Relaxed crystal structures

K2VO3 (Cmcm), relaxed in r2SCAN+U:
{"group": "Cmcm", "cell": {"a": 9.896, "b": 6.936, "c": 5.386}, "sites": [["K", "8g", 0.1646, 0.153, 0.25], ["V", "4c", 0, 0.5914, 0.25], ["O", "4c", 0, 0.8371, 0.25], ["O", "8e", 0.3756, 0, 0]]}
